Relaxed structures from a DFT study of an O vacancy holding one H in amorphous In-Ga oxide (In:Ga = 2:1)

They can include metastable forms and reference structures, such as a clean host or a free molecule. Learned potentials proposed many of the starting structures, and made any amorphous part.

A periodic cell (Ga24HIn48O107, charge +1), relaxed in HSE06:
180
Lattice="13.2524 0 0 0 13.2524 0 0 0 13.2524" pbc="T T T"
O 9.752 6.763 0.007
O 13.203 0.925 0.133
H 6.208 11.65 0.06
Ga 4.134 7.296 0.424
O 10.518 2.117 0.505
Ga 12.242 2.706 0.631
O 11.995 4.642 0.614
Ga 0.575 5.236 0.622
Ga 10.174 5.099 0.748
O 11.859 11.409 0.699
In 4.097 0.17 0.765
O 9.633 9.595 0.765
O 1.74 3.85 0.914
O 1.103 9.99 1.005
O 3.186 11.621 1.018
O 6.754 9.579 1.062
O 8.441 12.719 1.246
O 7.328 6.658 1.268
Ga 12.502 12.977 1.317
O 2.784 1.63 1.452
O 4.413 5.894 1.544
O 3.859 8.774 1.545
In 3.7 3.812 1.575
O 7.554 2.465 1.914
In 0.274 8.24 1.869
In 8.346 8.444 1.916
In 10.031 11.333 1.85
In 9.357 1.233 2.089
O 0.972 6.293 2.053
Ga 1.728 11.29 2.142
In 6.692 11.448 2.136
O 12.868 2.419 2.357
O 5.42 13.176 2.357
O 9.706 5.153 2.479
Ga 5.954 6.412 2.465
O 11.097 13.214 2.518
O 11.584 7.834 2.65
O 0.586 12.708 2.615
In 1.43 1.533 3.08
O 8.352 10.634 3.124
O 4.648 3.05 3.215
Ga 4.394 9.207 3.327
In 6.224 1.613 3.421
O 5.806 7.933 3.494
In 8.28 4.249 3.637
O 5.387 10.718 3.636
O 2.722 10.826 3.567
O 10.059 2.613 3.739
O 6.359 5.158 3.734
O 0.313 9.441 3.71
O 8.822 7.728 3.775
O 10.983 10.786 3.763
Ga 11.883 2.936 3.86
In 1.102 5.153 3.933
In 10.713 6.314 3.912
Ga 11.765 9.147 3.943
O 8.731 0.255 4.061
O 12.262 4.718 4.12
In 4.133 12.331 4.193
O 3.32 5.557 4.33
O 2.699 0.597 4.429
O 1.642 3.178 4.413
In 12.094 12.566 4.377
Ga 4.787 4.433 4.468
O 12.522 1.394 4.828
O 7.49 2.703 4.769
O 5.653 0.283 4.903
In 9.045 11.526 4.88
O 0.882 6.881 5.047
In 7.26 8.161 5.027
Ga 9.027 1.747 5.097
O 3.571 8.818 5.077
O 9.385 5.266 5.191
In 1.619 10.212 5.236
O 11.309 7.978 5.359
O 0.162 11.679 5.749
In 2.996 2.163 5.772
In 2.82 6.971 5.79
O 4.601 3.46 5.974
O 10.696 12.223 6.041
O 8.887 9.775 6.173
O 3.207 11.464 6.184
O 6.994 6.535 6.395
O 6.337 9.376 6.364
Ga 8.71 5.89 6.734
In 13.082 7.572 6.719
Ga 10.243 8.707 6.75
O 8.063 12.272 6.669
In 6.152 0.129 6.823
O 9.784 1.729 6.763
In 4.43 9.885 6.82
In 12.842 1.503 6.852
O 1.456 8.909 6.937
O 4.173 1.049 7.271
Ga 7.433 10.589 7.329
O 1.583 1.47 7.397
O 4.035 6.637 7.441
Ga 9.85 13.203 7.413
O 12.205 3.357 7.469
O 1.459 5.794 7.463
O 9.28 7.432 7.648
O 11.828 9.207 7.605
In 12.448 11.522 7.586
O 5.656 11.548 7.679
In 2.752 12.818 7.714
O 6.887 1.712 7.831
Ga 5.818 6.462 7.829
O 12.005 6.199 7.858
O 11.771 0.252 8.041
In 5.167 2.951 7.951
Ga 13.213 4.837 7.981
O 9.249 4.834 8.152
In 10.336 3.035 8.413
O 3.252 3.81 8.44
O 6.196 4.742 8.367
O 1.182 11.547 8.6
Ga 2.907 5.692 8.694
O 3.924 9.664 8.871
In 1.769 9.488 8.978
O 7.435 10.129 9.099
O 11.091 11.075 9.116
O 9.132 13.239 9.093
O 6.101 7.543 9.294
In 1.868 2.617 9.361
In 10.53 6.13 9.393
O 0.61 4.266 9.603
Ga 11.543 9.376 9.598
In 7.482 1.133 9.742
In 7.664 4.536 9.735
O 2.299 7.543 9.677
In 8.075 8.243 9.657
In 5.415 11.059 9.734
O 3.559 12.619 9.681
O 8.78 2.795 9.808
O 10.23 8.145 9.98
O 5.533 2.41 10.081
O 0.013 8.993 10.101
O 0.885 1.069 10.293
O 11.04 4.055 10.31
O 3.953 5.745 10.273
O 8.517 6.278 10.503
In 4.335 7.826 10.509
In 10.538 12.494 10.467
O 6.276 12.805 10.568
In 1.649 12.379 10.684
O 12.112 6.37 10.859
In 4.478 0.833 10.976
O 11.021 1.184 10.976
Ga 12.764 4.552 11.092
O 3.007 2.722 11.156
In 4.631 4.074 11.186
In 0.963 7.4 11.302
O 12.756 12.282 11.326
Ga 12.731 0.97 11.494
O 1.735 10.484 11.533
O 6.691 4.492 11.613
O 4.946 9.879 11.551
In 9.82 2.695 11.748
O 7.96 8.947 11.734
O 11.087 9.766 11.654
O 9.081 11.807 11.806
O 8.041 1.509 11.971
O 13.059 2.936 12.114
O 0.903 5.499 12.115
In 11.137 7.694 12.148
O 2.826 0.254 12.222
Ga 9.338 10.084 12.273
O 5.608 7.408 12.44
O 2.918 7.881 12.392
In 7.738 6.119 12.521
In 12.987 10.424 12.459
Ga 6.323 9.156 12.607
In 7.372 12.851 12.562
O 5.603 0.949 12.836
In 1.862 2.137 12.804
O 8.92 4.223 12.949
O 13.012 8.187 12.972
In 3.051 9.948 13.056
In 6.832 2.803 13.164
O 4.876 3.55 13.213
